Relaxed structures from a DFT study of an O vacancy holding one H in amorphous InGaZnO4

They can include metastable forms and reference structures, such as a clean host or a free molecule. Learned potentials proposed many of the starting structures, and made any amorphous part.

A periodic cell (Ga24HIn24O95Zn24, charge +1), relaxed in r2SCAN:
168
Lattice="12.855 0 0 0 12.855 0 0 0 12.855" pbc="T T T"
O 11.13 8.597 0.091
O 5.402 7.508 0.185
O 2.99 10.043 0.423
O 8.246 7.389 0.457
In 2.987 7.992 0.467
O 0.954 7.744 0.592
Zn 4.724 10.844 0.868
In 7.902 11.559 0.896
O 0.824 4.021 0.98
O 0.155 10.94 1.023
Ga 5.804 0.772 1.126
Zn 7.982 3.23 1.144
Zn 11.181 10.33 1.051
In 5.062 5.733 1.31
Ga 6.625 8.548 1.268
Zn 0.691 0.446 1.483
Ga 10.295 0.981 1.468
In 11.669 4.064 1.49
Zn 2.43 3.089 1.576
O 11.286 6.053 1.565
O 4.312 1.729 1.799
O 9.884 2.82 1.773
O 6.652 4.535 1.857
Zn 9.553 6.783 1.852
Zn 12.759 7.098 2.035
O 8.005 9.685 1.96
O 6.102 12.035 2.035
O 2.231 12.205 2.131
O 6.966 1.891 2.171
O 3.507 6.933 2.16
O 5.267 9.483 2.272
O 9.043 12.772 2.341
O 11.822 0.545 2.352
O 3.74 4.31 2.556
O 6.321 7.072 2.825
In 1.264 10.507 2.788
O 1.564 1.851 2.872
O 10.584 10.509 2.938
In 5.464 3.066 3.078
In 3.25 0.673 3.346
O 8.948 5.337 3.283
O 0.302 8.551 3.271
O 9.992 7.895 3.432
Ga 9.095 9.485 3.389
Ga 7.144 5.543 3.485
Ga 3.013 5.681 3.486
Zn 7.952 0.912 3.623
O 11.825 3.791 3.629
O 1.21 6.087 3.631
Zn 4.653 8.139 3.557
In 6.142 10.847 3.735
O 2.742 9.37 3.776
Zn 10.984 12.301 3.832
Zn 10.006 2.996 3.924
Zn 11.673 9.352 4.154
In 0.108 1.91 4.372
Ga 1.744 7.907 4.358
O 12.773 11.177 4.357
O 4.335 12.062 4.437
O 4.393 2.052 4.621
O 6.078 4.497 4.573
Ga 0.088 4.932 4.597
O 10.969 1.358 4.716
O 8.316 2.529 4.668
O 3.509 6.914 4.815
O 7.964 9.922 4.766
In 9.898 6.337 4.87
O 7.006 12.575 4.897
O 5.314 9.389 5.083
Zn 3.616 10.422 5.175
O 1.157 3.611 5.262
O 11.87 6.099 5.479
In 5.302 0.549 5.807
O 8.113 6.868 5.806
O 10.033 11.881 5.807
O 0.929 0.657 5.859
Zn 4.862 3.683 5.864
O 10.992 8.902 5.888
Zn 8.148 11.52 6.044
Ga 0.612 11.739 5.963
O 1.291 8.085 6.111
In 6.932 8.57 6.153
O 2.216 10.955 6.385
Zn 10.504 0.901 6.537
In 7.895 2.935 6.625
O 9.688 4.8 6.552
Zn 12.349 7.702 6.594
O 3.558 4.755 6.66
Ga 10.728 10.483 6.772
O 5.808 2.333 6.944
Ga 1.967 3.841 6.945
In 4.032 6.788 7.005
Ga 2.047 9.342 7.204
O 8.711 1.143 7.389
Ga 8.322 5.825 7.384
O 7.104 10.384 7.439
O 12.366 11.085 7.351
Zn 11.459 5.144 7.484
O 6.067 7.134 7.458
O 3.88 9.033 7.467
O 11.809 1.788 7.646
O 4.652 12.71 7.643
O 0.591 4.756 7.7
Zn 0.848 1.176 7.82
O 2.481 2.291 7.802
O 7.49 4.329 8.148
O 9.704 10.067 8.229
In 5.083 10.741 8.179
O 11.924 6.967 8.28
In 4.402 1.886 8.551
O 2.766 6.81 8.664
O 8.799 6.984 8.729
O 1.288 9.232 8.825
Ga 8.565 1.077 9.205
Ga 11.447 2.637 9.201
In 10.551 8.28 9.215
Ga 8.168 10.634 9.152
O 1.028 12.574 9.219
In 0.983 5.98 9.328
Zn 6.94 7.425 9.275
O 11.28 4.467 9.371
In 12.773 10.665 9.448
Zn 2.784 12.078 9.697
O 6.907 1.688 9.798
In 3.145 8.584 9.759
O 6.439 11.271 9.818
O 4.713 3.515 9.881
O 3.826 10.548 9.867
O 9.831 2.144 9.955
O 8.922 12.247 9.952
In 6.782 3.841 10.128
H 9.213 6.394 10.109
O 5.335 8.181 10.122
O 0.061 2.118 10.184
O 4.033 0.704 10.292
O 8.032 9.154 10.349
O 1.804 4.515 10.678
O 6.652 5.914 10.689
O 11.784 12.008 10.789
In 6.031 0.098 10.963
Ga 0.268 0.437 10.979
Ga 11.198 5.363 10.971
O 12.567 6.609 10.981
Zn 6.113 9.682 11.029
O 9.598 6.323 11.056
Ga 3.481 3.984 11.177
Ga 5.005 6.735 11.346
O 0.663 9.653 11.312
O 3.169 7.317 11.396
Ga 10.09 12.282 11.418
O 1.909 12.342 11.68
Zn 9.729 2.727 11.798
In 0.631 3.245 11.906
Ga 3.224 0.786 12.041
In 9.316 8.749 11.966
O 8.065 3.81 12.067
Ga 12.701 8.135 12.053
O 11.303 3.947 12.161
O 4.518 5.075 12.233
Zn 7.982 5.795 12.178
O 2.862 2.561 12.321
O 10.074 0.917 12.497
Ga 1.454 10.755 12.573
O 9.617 10.903 12.607
O 7.171 0.441 12.655
O 0.274 1.277 12.658
O 4.62 12.681 12.714
O 6.457 10.121 12.804

A periodic cell (Ga24HIn24O95Zn24, charge +1), relaxed in HSE06:
168
Lattice="12.855 0 0 0 12.855 0 0 0 12.855" pbc="T T T"
O 11.121 8.601 0.089
O 5.425 7.497 0.178
O 8.258 7.383 0.441
In 2.957 7.982 0.441
O 2.991 10.023 0.412
O 0.939 7.726 0.563
Zn 4.726 10.828 0.856
In 7.889 11.549 0.892
O 0.802 3.998 0.98
O 0.165 10.907 1.035
Ga 5.798 0.756 1.133
Zn 7.965 3.222 1.139
Zn 11.176 10.339 1.054
Ga 6.627 8.553 1.25
In 5.059 5.741 1.298
Zn 0.666 0.447 1.5
Ga 10.256 0.97 1.456
In 11.656 4.065 1.492
Zn 2.405 3.087 1.593
O 11.282 6.042 1.609
O 4.299 1.71 1.804
O 9.882 2.814 1.774
O 6.623 4.524 1.846
Zn 9.552 6.797 1.865
O 8.029 9.666 1.918
Zn 12.765 7.101 2.027
O 6.098 12.024 2.04
O 3.5 6.936 2.123
O 2.206 12.2 2.149
O 6.936 1.895 2.175
O 11.777 0.496 2.305
O 5.291 9.484 2.275
O 8.999 12.778 2.323
O 3.725 4.319 2.548
O 6.294 7.047 2.818
In 1.248 10.509 2.806
O 1.556 1.84 2.902
O 10.571 10.513 2.945
In 5.428 3.062 3.06
In 3.245 0.66 3.334
O 8.921 5.373 3.294
O 0.3 8.554 3.275
Ga 9.077 9.499 3.377
Ga 7.12 5.521 3.461
Ga 3.004 5.703 3.456
O 9.975 7.913 3.454
Zn 4.653 8.141 3.543
Zn 7.92 0.91 3.623
O 11.843 3.776 3.624
O 1.208 6.092 3.621
In 6.118 10.854 3.742
O 2.729 9.369 3.764
Zn 11.024 12.296 3.833
Zn 10.045 2.945 3.933
Zn 11.653 9.338 4.144
In 0.152 1.932 4.433
Ga 1.737 7.914 4.361
O 12.773 11.183 4.369
O 4.319 12.064 4.436
O 4.384 2.042 4.612
O 6.083 4.458 4.555
Ga 0.076 4.946 4.578
O 11.032 1.338 4.722
O 8.358 2.499 4.698
O 7.932 9.93 4.74
O 3.498 6.916 4.796
In 9.882 6.348 4.875
O 6.976 12.579 4.911
O 5.309 9.388 5.077
Zn 3.605 10.415 5.164
O 1.142 3.643 5.286
O 11.866 6.125 5.438
In 5.272 0.548 5.804
O 10.022 11.882 5.827
O 0.947 0.648 5.885
Zn 4.853 3.681 5.853
O 8.144 6.904 5.867
O 11.016 8.929 5.896
Zn 8.139 11.511 6.029
Ga 0.608 11.737 5.976
O 1.302 8.09 6.117
In 6.92 8.573 6.151
O 2.203 10.941 6.371
Zn 10.51 0.902 6.542
In 7.86 2.903 6.627
O 9.735 4.831 6.55
Zn 12.351 7.701 6.587
O 3.561 4.769 6.655
Ga 10.733 10.493 6.787
O 5.784 2.325 6.947
Ga 1.973 3.867 6.958
In 4.011 6.8 6.987
Ga 2.048 9.346 7.215
O 8.721 1.163 7.404
Ga 8.384 5.812 7.401
O 6.022 7.153 7.429
O 7.094 10.373 7.439
O 12.364 11.103 7.373
Zn 11.483 5.166 7.497
O 3.881 9.055 7.468
O 4.648 12.71 7.636
O 11.82 1.791 7.653
O 0.612 4.786 7.72
Zn 0.857 1.174 7.84
O 2.484 2.312 7.805
O 7.513 4.316 8.13
O 9.693 10.056 8.219
In 5.098 10.755 8.181
O 11.921 6.987 8.28
In 4.383 1.88 8.553
O 2.756 6.833 8.649
O 8.79 6.976 8.756
O 1.322 9.275 8.847
Ga 8.581 1.081 9.215
Ga 11.458 2.636 9.205
Zn 6.91 7.379 9.237
In 10.551 8.287 9.222
Ga 8.181 10.636 9.158
O 1.046 12.572 9.24
In 1.004 5.985 9.348
O 11.297 4.461 9.372
In 12.781 10.675 9.461
In 3.182 8.587 9.738
Zn 2.798 12.059 9.731
O 6.93 1.69 9.816
O 6.455 11.295 9.812
O 4.72 3.493 9.889
O 3.861 10.54 9.865
O 8.943 12.25 9.943
O 9.845 2.15 9.952
In 6.784 3.829 10.112
H 9.226 6.396 10.113
O 5.355 8.17 10.123
O 0.062 2.115 10.197
O 4.046 0.702 10.296
O 8.05 9.182 10.371
O 1.812 4.511 10.689
O 6.639 5.883 10.673
O 11.79 12.017 10.789
In 6.036 0.106 10.964
Ga 0.28 0.434 10.983
Ga 11.212 5.362 10.962
O 12.577 6.608 10.974
Zn 6.137 9.688 11.01
O 9.612 6.304 11.051
Ga 3.489 3.976 11.182
Ga 5.015 6.737 11.347
O 0.641 9.67 11.322
O 3.188 7.337 11.38
Ga 10.096 12.283 11.417
O 1.925 12.33 11.689
Zn 9.739 2.737 11.791
In 0.636 3.24 11.908
Ga 3.226 0.786 12.044
Ga 12.681 8.146 12.037
In 9.316 8.764 11.976
O 8.063 3.803 12.063
Zn 7.99 5.794 12.148
O 11.316 3.956 12.163
O 4.505 5.089 12.23
O 2.874 2.558 12.32
O 10.066 0.921 12.486
Ga 1.456 10.749 12.584
O 9.614 10.916 12.609
O 7.156 0.423 12.661
O 0.322 1.274 12.653
O 4.622 12.686 12.713
O 6.448 10.12 12.798
